Relaxed structures from a DFT study of Co on Rh's site at the 1/2⟨110⟩ edge dislocation in Rh (Fm-3m)

They can include metastable forms and reference structures, such as a clean host or a free molecule. Learned potentials proposed many of the starting structures, and made any amorphous part.

The defect in the dipole's cell (CoRh743, net moment 2.7 μB), relaxed in PBEsol with the first 504 atoms held:
744
Lattice="41.6992 0 0 0.0692 26.1953 2.3156 0 0 9.2623" pbc="T T T"
Rh 36.153 1.019 0.745
Rh 38.925 1.153 0.724
Rh 0.006 1.285 0.7
Rh 11.214 1.309 0.691
Rh 2.791 1.379 0.671
Rh 5.601 1.407 0.656
Rh 8.422 1.389 0.664
Rh 22.491 7.32 0.716
Rh 25.157 7.276 0.715
Rh 27.825 7.275 0.715
Rh 30.493 7.317 0.715
Rh 19.832 7.403 0.717
Rh 33.156 7.396 0.716
Rh 17.188 7.516 0.725
Rh 35.806 7.503 0.72
Rh 38.43 7.634 0.739
Rh 33.389 0.894 0.767
Rh 14.578 7.658 0.751
Rh 12.017 7.824 0.811
Rh 41.007 7.792 0.788
Rh 1.848 7.905 0.868
Rh 4.384 7.889 0.949
Rh 9.481 7.899 0.9
Rh 6.939 7.875 0.963
Rh 7.033 3.547 1.344
Rh 12.718 3.399 1.441
Rh 1.308 3.503 1.411
Rh 9.903 3.521 1.391
Rh 4.162 3.551 1.354
Rh 29.216 2.93 1.529
Rh 31.953 3.004 1.519
Rh 34.696 3.109 1.502
Rh 37.447 3.234 1.481
Rh 15.493 3.253 1.474
Rh 40.213 3.371 1.452
Rh 21.224 9.548 1.485
Rh 23.859 9.484 1.477
Rh 26.498 9.463 1.474
Rh 29.138 9.481 1.477
Rh 31.776 9.541 1.483
Rh 18.597 9.649 1.496
Rh 34.407 9.638 1.492
Rh 15.987 9.783 1.515
Rh 37.022 9.764 1.509
Rh 13.395 9.936 1.548
Rh 39.62 9.91 1.537
Rh 34.248 16.243 1.51
Rh 36.844 16.389 1.54
Rh 0.509 10.043 1.577
Rh 3.093 10.103 1.615
Rh 5.663 10.103 1.632
Rh 8.229 10.099 1.623
Rh 10.809 10.058 1.59
Rh 39.457 16.518 1.558
Rh 0.388 16.619 1.567
Rh 10.941 16.633 1.568
Rh 3.026 16.684 1.574
Rh 5.665 16.708 1.577
Rh 8.304 16.691 1.575
Rh 5.607 5.671 1.94
Rh 2.731 5.662 2.002
Rh 8.459 5.662 1.965
Rh 11.401 5.601 2.108
Rh 16.992 5.339 2.244
Rh 35.967 5.327 2.25
Rh 14.24 5.472 2.208
Rh 38.702 5.452 2.223
Rh 41.498 5.583 2.156
Rh 30.432 11.698 2.241
Rh 7.062 25.436 2.25
Rh 22.426 5.138 2.272
Rh 25.132 5.09 2.277
Rh 27.836 5.09 2.277
Rh 30.541 5.136 2.273
Rh 19.714 5.225 2.262
Rh 33.25 5.219 2.264
Rh 33.052 11.78 2.257
Rh 35.662 11.901 2.276
Rh 38.263 12.043 2.299
Rh 14.754 12.065 2.305
Rh 12.157 12.201 2.336
Rh 40.862 12.181 2.328
Rh 32.866 18.359 2.256
Rh 35.438 18.519 2.309
Rh 38.056 18.652 2.33
Rh 1.667 18.846 2.336
Rh 40.704 18.763 2.335
Rh 4.334 18.893 2.336
Rh 7.002 18.897 2.336
Rh 9.669 18.858 2.336
Rh 34.92 25 2.33
Rh 37.693 25.135 2.309
Rh 12.598 25.284 2.283
Rh 40.458 25.262 2.287
Rh 1.52 25.368 2.266
Rh 4.286 25.429 2.251
Rh 9.834 25.385 2.261
Rh 1.765 12.274 2.36
Rh 4.365 12.309 2.383
Rh 6.959 12.308 2.386
Rh 9.555 12.281 2.368
Rh 32.139 24.871 2.355
Rh 37.538 1.086 3.05
Rh 12.607 1.247 3.021
Rh 40.314 1.221 3.028
Rh 1.398 1.339 3
Rh 4.191 1.401 2.976
Rh 7.014 1.404 2.972
Rh 9.82 1.358 2.991
Rh 23.824 7.293 3.031
Rh 26.491 7.27 3.03
Rh 29.16 7.291 3.031
Rh 21.16 7.357 3.032
Rh 31.826 7.352 3.031
Rh 34.484 7.447 3.033
Rh 18.507 7.456 3.035
Rh 15.878 7.583 3.05
Rh 37.122 7.566 3.042
Rh 31.704 13.924 3.019
Rh 34.305 14.039 3.05
Rh 32.009 0.839 3.093
Rh 34.77 0.955 3.071
Rh 13.291 7.742 3.093
Rh 39.725 7.71 3.074
Rh 0.58 7.864 3.14
Rh 36.904 14.182 3.078
Rh 39.507 14.319 3.099
Rh 0.423 14.427 3.116
Rh 10.9 14.44 3.12
Rh 3.044 14.491 3.131
Rh 5.663 14.512 3.139
Rh 8.281 14.496 3.134
Rh 36.52 20.767 3.131
Rh 39.245 20.887 3.111
Rh 0.26 20.987 3.099
Rh 11.084 21.003 3.098
Rh 2.967 21.057 3.092
Rh 5.671 21.086 3.089
Rh 8.376 21.067 3.091
Rh 3.115 7.908 3.229
Rh 10.748 7.88 3.169
Rh 33.753 20.635 3.176
Rh 5.66 7.875 3.282
Rh 8.213 7.888 3.255
Rh 2.727 3.541 3.696
Rh 5.598 3.55 3.658
Rh 8.47 3.543 3.677
Rh 11.318 3.47 3.736
Rh 30.584 2.962 3.841
Rh 33.324 3.054 3.827
Rh 36.07 3.17 3.808
Rh 14.108 3.325 3.774
Rh 38.828 3.302 3.783
Rh 41.604 3.441 3.75
Rh 22.541 9.511 3.796
Rh 25.179 9.468 3.791
Rh 27.818 9.467 3.79
Rh 30.457 9.506 3.795
Rh 19.909 9.594 3.805
Rh 33.093 9.586 3.803
Rh 17.29 9.713 3.82
Rh 35.717 9.698 3.815
Rh 38.323 9.835 3.837
Rh 14.689 9.859 3.846
Rh 32.954 16.171 3.806
Rh 35.545 16.317 3.842
Rh 1.567 23.199 3.843
Rh 9.782 23.215 3.841
Rh 4.304 23.256 3.836
Rh 7.043 23.263 3.835
Rh 12.102 10.006 3.884
Rh 40.914 9.983 3.872
Rh 1.802 10.084 3.913
Rh 4.38 10.106 3.942
Rh 6.945 10.101 3.946
Rh 9.517 10.087 3.924
Rh 38.149 16.457 3.866
Rh 12.256 16.589 3.879
Rh 40.77 16.573 3.879
Rh 1.706 16.656 3.886
Rh 4.346 16.701 3.892
Rh 6.985 16.704 3.892
Rh 9.623 16.667 3.887
Rh 35.018 22.852 3.903
Rh 37.778 22.985 3.877
Rh 40.526 23.104 3.858
Rh 9.921 5.642 4.338
Rh 4.181 5.672 4.271
Rh 7.027 5.668 4.258
Rh 1.252 5.631 4.398
Rh 15.623 5.404 4.545
Rh 12.839 5.542 4.488
Rh 40.089 5.519 4.515
Rh 23.779 5.109 4.591
Rh 26.484 5.084 4.593
Rh 29.188 5.107 4.591
Rh 21.071 5.178 4.583
Rh 31.895 5.173 4.585
Rh 18.355 5.279 4.57
Rh 34.607 5.27 4.573
Rh 37.33 5.388 4.554
Rh 29.122 11.675 4.55
Rh 31.743 11.733 4.564
Rh 34.359 11.836 4.581
Rh 36.964 11.971 4.602
Rh 13.456 12.138 4.636
Rh 39.562 12.115 4.629
Rh 34.145 18.441 4.602
Rh 36.742 18.589 4.638
Rh 39.378 18.711 4.65
Rh 36.308 25.068 4.635
Rh 39.076 25.2 4.614
Rh 0.14 25.319 4.592
Rh 11.216 25.34 4.587
Rh 2.901 25.405 4.573
Rh 5.673 25.44 4.565
Rh 8.449 25.417 4.569
Rh 0.464 12.235 4.659
Rh 10.856 12.248 4.668
Rh 3.066 12.298 4.689
Rh 5.662 12.311 4.703
Rh 8.256 12.3 4.695
Rh 0.334 18.808 4.651
Rh 11.001 18.823 4.651
Rh 3 18.874 4.652
Rh 5.669 18.9 4.652
Rh 8.336 18.883 4.652
Rh 33.53 24.933 4.658
Rh 0.006 1.285 5.331
Rh 11.214 1.309 5.322
Rh 2.791 1.379 5.302
Rh 5.601 1.407 5.287
Rh 8.422 1.389 5.295
Rh 22.491 7.32 5.347
Rh 25.157 7.276 5.346
Rh 27.825 7.275 5.346
Rh 30.493 7.317 5.347
Rh 19.832 7.403 5.348
Rh 33.156 7.396 5.347
Rh 33.389 0.894 5.398
Rh 36.153 1.019 5.376
Rh 38.925 1.153 5.355
Rh 17.188 7.516 5.356
Rh 35.806 7.503 5.351
Rh 38.43 7.634 5.37
Rh 14.578 7.658 5.382
Rh 12.017 7.824 5.443
Rh 41.007 7.792 5.419
Rh 33.005 13.975 5.351
Rh 35.604 14.11 5.38
Rh 38.204 14.253 5.405
Rh 12.208 14.394 5.427
Rh 40.813 14.378 5.423
Rh 1.733 14.465 5.44
Rh 9.59 14.474 5.443
Rh 37.885 20.829 5.435
Rh 40.603 20.94 5.42
Rh 1.614 21.026 5.41
Rh 9.729 21.04 5.409
Rh 4.32 21.077 5.406
Rh 7.023 21.083 5.405
Rh 1.848 7.905 5.5
Rh 9.481 7.899 5.531
Rh 4.354 14.506 5.452
Rh 6.972 14.509 5.454
Rh 35.145 20.702 5.464
Rh 4.384 7.889 5.58
Rh 6.939 7.875 5.594
Rh 1.308 3.503 6.042
Rh 7.033 3.547 5.975
Rh 9.903 3.521 6.022
Rh 4.162 3.551 5.985
Rh 34.696 3.109 6.133
Rh 37.447 3.234 6.112
Rh 15.493 3.252 6.105
Rh 12.718 3.399 6.072
Rh 40.213 3.371 6.083
Rh 21.224 9.548 6.116
Rh 23.859 9.484 6.108
Rh 26.498 9.463 6.105
Rh 29.138 9.481 6.108
Rh 31.776 9.541 6.114
Rh 18.597 9.649 6.127
Rh 34.407 9.638 6.123
Rh 15.987 9.783 6.147
Rh 37.022 9.764 6.14
Rh 34.248 16.243 6.141
Rh 5.673 23.266 6.15
Rh 29.216 2.93 6.161
Rh 31.953 3.004 6.15
Rh 13.395 9.936 6.179
Rh 39.62 9.91 6.169
Rh 0.509 10.043 6.208
Rh 3.093 10.103 6.246
Rh 10.809 10.058 6.221
Rh 36.844 16.389 6.171
Rh 39.457 16.518 6.189
Rh 0.388 16.619 6.198
Rh 10.941 16.633 6.199
Rh 3.026 16.684 6.205
Rh 5.665 16.708 6.208
Rh 8.304 16.691 6.206
Rh 33.633 22.782 6.235
Rh 36.4 22.92 6.205
Rh 39.153 23.047 6.183
Rh 0.198 23.155 6.166
Rh 2.935 23.233 6.154
Rh 8.413 23.245 6.153
Rh 11.152 23.174 6.163
Rh 5.663 10.103 6.263
Rh 8.229 10.099 6.254
Rh 2.731 5.662 6.633
Rh 5.607 5.671 6.571
Rh 8.459 5.662 6.597
Rh 11.401 5.601 6.739
Rh 14.24 5.472 6.839
Rh 41.498 5.583 6.787
Rh 22.426 5.138 6.903
Rh 25.132 5.09 6.908
Rh 27.836 5.09 6.908
Rh 30.541 5.136 6.904
Rh 19.714 5.225 6.893
Rh 33.25 5.219 6.895
Rh 16.992 5.339 6.875
Rh 35.967 5.327 6.881
Rh 38.702 5.452 6.854
Rh 30.432 11.698 6.872
Rh 33.052 11.78 6.888
Rh 35.662 11.901 6.907
Rh 38.263 12.043 6.93
Rh 14.754 12.065 6.936
Rh 32.866 18.359 6.887
Rh 35.438 18.519 6.94
Rh 37.693 25.135 6.94
Rh 12.598 25.284 6.914
Rh 40.458 25.262 6.919
Rh 1.52 25.368 6.897
Rh 4.286 25.429 6.883
Rh 7.062 25.436 6.881
Rh 9.834 25.385 6.892
Rh 12.157 12.201 6.967
Rh 40.862 12.181 6.959
Rh 1.765 12.274 6.991
Rh 4.365 12.309 7.014
Rh 6.959 12.308 7.017
Rh 9.555 12.281 6.999
Rh 38.056 18.652 6.961
Rh 1.667 18.846 6.967
Rh 40.704 18.763 6.967
Rh 4.334 18.893 6.967
Rh 7.002 18.897 6.967
Rh 9.669 18.858 6.967
Rh 32.139 24.871 6.986
Rh 34.92 25 6.961
Rh 1.398 1.339 7.631
Rh 4.191 1.401 7.607
Rh 7.014 1.404 7.603
Rh 9.82 1.358 7.622
Rh 31.704 13.924 7.65
Rh 32.009 0.839 7.724
Rh 34.77 0.955 7.702
Rh 37.538 1.086 7.681
Rh 12.607 1.247 7.652
Rh 40.314 1.221 7.659
Rh 23.824 7.293 7.662
Rh 26.491 7.27 7.661
Rh 29.16 7.291 7.662
Rh 21.16 7.357 7.663
Rh 31.826 7.352 7.662
Rh 34.484 7.447 7.663
Rh 18.507 7.456 7.666
Rh 15.878 7.583 7.681
Rh 37.122 7.566 7.673
Rh 13.291 7.742 7.723
Rh 39.725 7.71 7.705
Rh 34.305 14.039 7.682
Rh 36.904 14.182 7.709
Rh 39.507 14.319 7.73
Rh 0.423 14.427 7.747
Rh 39.245 20.887 7.742
Rh 0.26 20.987 7.73
Rh 11.084 21.003 7.729
Rh 2.967 21.057 7.723
Rh 5.671 21.086 7.721
Rh 8.376 21.067 7.722
Rh 0.58 7.864 7.771
Rh 10.748 7.88 7.8
Rh 10.9 14.44 7.751
Rh 3.044 14.491 7.762
Rh 5.663 14.512 7.77
Rh 8.281 14.496 7.765
Rh 33.753 20.635 7.808
Rh 36.52 20.767 7.763
Rh 3.115 7.909 7.86
Rh 5.66 7.875 7.913
Rh 8.213 7.888 7.885
Rh 2.727 3.541 8.327
Rh 5.598 3.55 8.288
Rh 8.47 3.543 8.308
Rh 36.07 3.17 8.439
Rh 14.108 3.325 8.405
Rh 38.828 3.302 8.414
Rh 41.604 3.441 8.381
Rh 11.318 3.469 8.366
Rh 22.541 9.511 8.427
Rh 25.179 9.468 8.421
Rh 27.818 9.467 8.421
Rh 30.457 9.506 8.426
Rh 19.909 9.594 8.436
Rh 33.093 9.586 8.434
Rh 35.717 9.698 8.446
Rh 32.954 16.171 8.437
Rh 30.584 2.962 8.472
Rh 33.324 3.054 8.457
Rh 17.29 9.713 8.451
Rh 38.323 9.835 8.468
Rh 14.689 9.859 8.477
Rh 12.102 10.006 8.515
Rh 40.914 9.983 8.503
Rh 1.802 10.084 8.544
Rh 35.545 16.317 8.473
Rh 38.149 16.457 8.497
Rh 12.256 16.589 8.51
Rh 40.77 16.573 8.51
Rh 1.706 16.656 8.517
Rh 4.346 16.701 8.523
Rh 6.985 16.704 8.523
Rh 9.623 16.667 8.518
Rh 35.018 22.852 8.534
Rh 37.778 22.985 8.508
Rh 40.526 23.104 8.489
Rh 1.567 23.199 8.474
Rh 9.782 23.215 8.472
Rh 4.304 23.256 8.467
Rh 7.043 23.263 8.466
Rh 4.38 10.106 8.573
Rh 6.945 10.101 8.577
Rh 9.517 10.087 8.555
Rh 4.181 5.672 8.902
Rh 7.027 5.668 8.889
Rh 1.251 5.631 9.029
Rh 9.921 5.642 8.969
Rh 12.839 5.542 9.119
Rh 40.089 5.519 9.145
Rh 23.779 5.109 9.221
Rh 26.484 5.084 9.224
Rh 29.188 5.107 9.222
Rh 21.071 5.178 9.214
Rh 31.895 5.173 9.216
Rh 18.355 5.279 9.201
Rh 34.607 5.27 9.204
Rh 15.623 5.404 9.176
Rh 37.33 5.388 9.185
Rh 29.122 11.675 9.181
Rh 31.743 11.733 9.195
Rh 34.359 11.836 9.212
Rh 36.964 11.971 9.233
Rh 34.145 18.441 9.233
Rh 39.076 25.2 9.245
Rh 0.14 25.319 9.223
Rh 11.216 25.34 9.218
Rh 2.901 25.405 9.204
Rh 5.673 25.44 9.196
Rh 8.449 25.417 9.2
Rh 13.456 12.138 9.266
Rh 39.562 12.115 9.259
Rh 0.464 12.235 9.29
Rh 10.856 12.248 9.299
Rh 3.066 12.298 9.32
Rh 5.662 12.311 9.334
Rh 8.256 12.3 9.326
Rh 36.742 18.589 9.269
Rh 39.378 18.711 9.28
Rh 0.334 18.808 9.282
Rh 11.001 18.823 9.282
Rh 3 18.874 9.282
Rh 5.669 18.9 9.283
Rh 8.336 18.883 9.282
Rh 33.53 24.933 9.288
Rh 36.308 25.068 9.266
Rh 33.005 13.975 9.982
Rh 35.604 14.11 10.011
Rh 38.204 14.253 10.035
Rh 1.614 21.026 10.041
Rh 9.729 21.04 10.04
Rh 4.32 21.078 10.036
Rh 7.023 21.083 10.036
Rh 12.208 14.394 10.057
Rh 40.813 14.378 10.054
Rh 1.733 14.465 10.071
Rh 4.354 14.506 10.083
Rh 6.972 14.509 10.085
Rh 9.59 14.474 10.074
Rh 35.145 20.702 10.095
Rh 37.885 20.829 10.066
Rh 40.603 20.94 10.051
Rh 36.4 22.92 10.836
Rh 39.153 23.047 10.813
Rh 0.198 23.155 10.796
Rh 2.935 23.233 10.785
Rh 8.413 23.245 10.784
Rh 11.152 23.174 10.794
Rh 5.673 23.266 10.781
Rh 33.633 22.782 10.866
Rh 16.782 1.032 0.743
Rh 14.001 1.176 0.718
Rh 25.084 0.738 0.803
Rh 27.863 0.738 0.803
Rh 22.316 0.792 0.791
Rh 30.629 0.793 0.788
Rh 19.552 0.899 0.767
Rh 23.936 16.087 1.43
Rh 29.076 16.067 1.433
Rh 23.739 2.931 1.531
Rh 26.478 2.904 1.533
Rh 20.999 3.007 1.519
Rh 18.253 3.118 1.5
Rh 21.361 16.132 1.465
Rh 31.66 16.116 1.469
Rh 18.774 16.254 1.504
Rh 16.179 16.405 1.537
Rh 13.568 16.535 1.556
Rh 25.23 18.3 2.089
Rh 27.789 18.288 2.098
Rh 22.576 11.707 2.24
Rh 25.193 11.667 2.228
Rh 27.811 11.663 2.229
Rh 22.678 18.329 2.17
Rh 30.328 18.262 2.172
Rh 20.148 18.366 2.245
Rh 19.959 11.791 2.257
Rh 17.352 11.917 2.278
Rh 17.587 18.532 2.3
Rh 14.974 18.669 2.326
Rh 12.329 18.78 2.334
Rh 18.152 25.007 2.331
Rh 15.37 25.152 2.306
Rh 23.722 24.784 2.389
Rh 26.543 24.765 2.4
Rh 29.355 24.785 2.385
Rh 20.936 24.871 2.36
Rh 15.392 1.104 3.046
Rh 21.312 13.939 3.015
Rh 23.911 13.881 2.988
Rh 26.505 13.863 2.978
Rh 29.101 13.87 2.99
Rh 18.713 14.051 3.048
Rh 26.47 0.727 3.119
Rh 20.934 0.84 3.095
Rh 23.698 0.757 3.114
Rh 29.248 0.759 3.113
Rh 18.171 0.96 3.069
Rh 16.117 14.2 3.078
Rh 13.514 14.338 3.101
Rh 16.526 20.783 3.133
Rh 13.801 20.906 3.11
Rh 19.306 20.639 3.186
Rh 30.87 20.531 3.307
Co 22.214 20.553 3.328
Rh 25.117 20.504 3.428
Rh 27.963 20.5 3.419
Rh 25.223 16.076 3.735
Rh 27.79 16.068 3.738
Rh 25.108 2.91 3.848
Rh 27.846 2.908 3.847
Rh 22.369 2.963 3.842
Rh 19.627 3.058 3.826
Rh 16.877 3.181 3.803
Rh 22.651 16.107 3.758
Rh 30.367 16.08 3.765
Rh 20.069 16.184 3.8
Rh 17.479 16.331 3.837
Rh 14.876 16.474 3.863
Rh 20.85 22.69 3.937
Rh 32.239 22.713 3.938
Rh 18.043 22.859 3.904
Rh 15.276 23.003 3.876
Rh 12.525 23.124 3.855
Rh 23.642 22.607 3.991
Rh 26.541 22.62 4.031
Rh 29.411 22.627 3.996
Rh 23.961 18.288 4.428
Rh 26.512 18.301 4.4
Rh 29.061 18.266 4.445
Rh 23.885 11.681 4.548
Rh 26.503 11.66 4.543
Rh 21.429 18.331 4.502
Rh 31.596 18.293 4.532
Rh 21.267 11.743 4.563
Rh 18.654 11.848 4.582
Rh 16.052 11.989 4.606
Rh 18.879 18.446 4.593
Rh 16.287 18.605 4.632
Rh 13.655 18.728 4.647
Rh 16.758 25.081 4.634
Rh 13.983 25.222 4.61
Rh 22.328 24.817 4.69
Rh 25.13 24.767 4.71
Rh 27.954 24.768 4.711
Rh 30.749 24.821 4.687
Rh 19.543 24.935 4.657
Rh 14.001 1.175 5.35
Rh 22.612 13.902 5.314
Rh 25.209 13.867 5.296
Rh 27.802 13.863 5.297
Rh 30.402 13.89 5.319
Rh 20.012 13.986 5.347
Rh 25.086 0.738 5.435
Rh 27.861 0.736 5.433
Rh 22.316 0.791 5.423
Rh 30.629 0.793 5.42
Rh 19.552 0.899 5.399
Rh 16.782 1.031 5.374
Rh 17.415 14.124 5.379
Rh 14.817 14.272 5.406
Rh 15.161 20.847 5.436
Rh 12.441 20.959 5.419
Rh 20.775 20.586 5.546
Rh 32.338 20.574 5.541
Rh 17.915 20.714 5.469
Rh 23.657 20.51 5.694
Rh 26.532 20.501 5.748
Rh 29.402 20.506 5.697
Rh 26.507 16.072 6.049
Rh 18.253 3.118 6.131
Rh 21.36 16.128 6.092
Rh 23.939 16.081 6.059
Rh 29.077 16.067 6.064
Rh 31.66 16.116 6.101
Rh 18.774 16.252 6.135
Rh 23.739 2.931 6.162
Rh 26.478 2.904 6.164
Rh 20.999 3.007 6.15
Rh 16.18 16.405 6.167
Rh 13.568 16.536 6.187
Rh 19.437 22.782 6.231
Rh 16.66 22.933 6.204
Rh 13.899 23.067 6.181
Rh 25.095 22.619 6.332
Rh 27.974 22.619 6.335
Rh 22.244 22.66 6.29
Rh 30.835 22.656 6.28
Rh 25.231 18.301 6.721
Rh 27.788 18.288 6.729
Rh 22.689 18.275 6.788
Rh 30.328 18.262 6.804
Rh 22.576 11.707 6.87
Rh 25.194 11.666 6.86
Rh 27.811 11.664 6.861
Rh 19.959 11.79 6.888
Rh 17.351 11.915 6.909
Rh 20.155 18.367 6.87
Rh 17.589 18.53 6.931
Rh 15.37 25.152 6.937
Rh 14.975 18.67 6.958
Rh 12.329 18.78 6.965
Rh 23.727 24.786 7.019
Rh 26.539 24.761 7.029
Rh 29.355 24.785 7.016
Rh 20.934 24.872 6.989
Rh 18.151 25.007 6.961
Rh 21.312 13.938 7.645
Rh 23.911 13.88 7.619
Rh 26.505 13.864 7.61
Rh 29.101 13.87 7.622
Rh 20.934 0.842 7.727
Rh 23.699 0.76 7.746
Rh 29.247 0.758 7.744
Rh 18.169 0.963 7.702
Rh 15.393 1.103 7.677
Rh 18.712 14.05 7.679
Rh 16.116 14.2 7.709
Rh 13.514 14.338 7.732
Rh 13.8 20.906 7.741
Rh 26.475 0.731 7.752
Rh 19.311 20.642 7.811
Rh 16.529 20.783 7.764
Rh 30.875 20.531 7.937
Rh 22.227 20.535 7.968
Rh 25.115 20.507 8.059
Rh 27.958 20.5 8.052
Rh 16.875 3.182 8.434
Rh 22.651 16.096 8.392
Rh 25.223 16.08 8.367
Rh 27.79 16.068 8.369
Rh 30.367 16.081 8.396
Rh 20.066 16.182 8.431
Rh 25.108 2.911 8.48
Rh 27.847 2.911 8.479
Rh 22.369 2.964 8.473
Rh 19.627 3.059 8.457
Rh 17.478 16.33 8.468
Rh 14.876 16.474 8.494
Rh 18.045 22.86 8.536
Rh 15.277 23.003 8.507
Rh 12.525 23.124 8.487
Rh 23.671 22.632 8.64
Rh 29.411 22.626 8.626
Rh 20.83 22.708 8.575
Rh 32.24 22.714 8.57
Rh 26.538 22.623 8.66
Rh 26.51 18.301 9.031
Rh 21.419 18.301 9.149
Rh 23.953 18.296 9.068
Rh 29.06 18.266 9.076
Rh 21.267 11.744 9.194
Rh 23.885 11.682 9.18
Rh 26.501 11.662 9.174
Rh 18.654 11.85 9.214
Rh 16.052 11.989 9.237
Rh 31.595 18.294 9.164
Rh 18.875 18.447 9.223
Rh 13.983 25.221 9.241
Rh 16.286 18.604 9.264
Rh 13.654 18.729 9.278
Rh 22.327 24.822 9.321
Rh 25.13 24.771 9.345
Rh 27.953 24.768 9.341
Rh 30.749 24.821 9.318
Rh 19.545 24.936 9.291
Rh 16.759 25.081 9.265
Rh 22.612 13.902 9.947
Rh 25.207 13.874 9.928
Rh 27.802 13.863 9.929
Rh 30.402 13.89 9.95
Rh 20.012 13.988 9.979
Rh 17.415 14.125 10.01
Rh 14.817 14.272 10.037
Rh 12.441 20.959 10.05
Rh 17.916 20.713 10.096
Rh 15.161 20.847 10.065
Rh 20.759 20.576 10.212
Rh 32.337 20.574 10.173
Rh 29.401 20.506 10.326
Rh 23.676 20.521 10.374
Rh 26.533 20.502 10.377
Rh 26.506 16.075 10.681
Rh 16.66 22.933 10.836
Rh 13.899 23.067 10.812
Rh 22.239 22.647 10.928
Rh 30.834 22.656 10.911
Rh 19.438 22.782 10.872
Rh 25.107 22.627 10.977
Rh 27.974 22.62 10.967
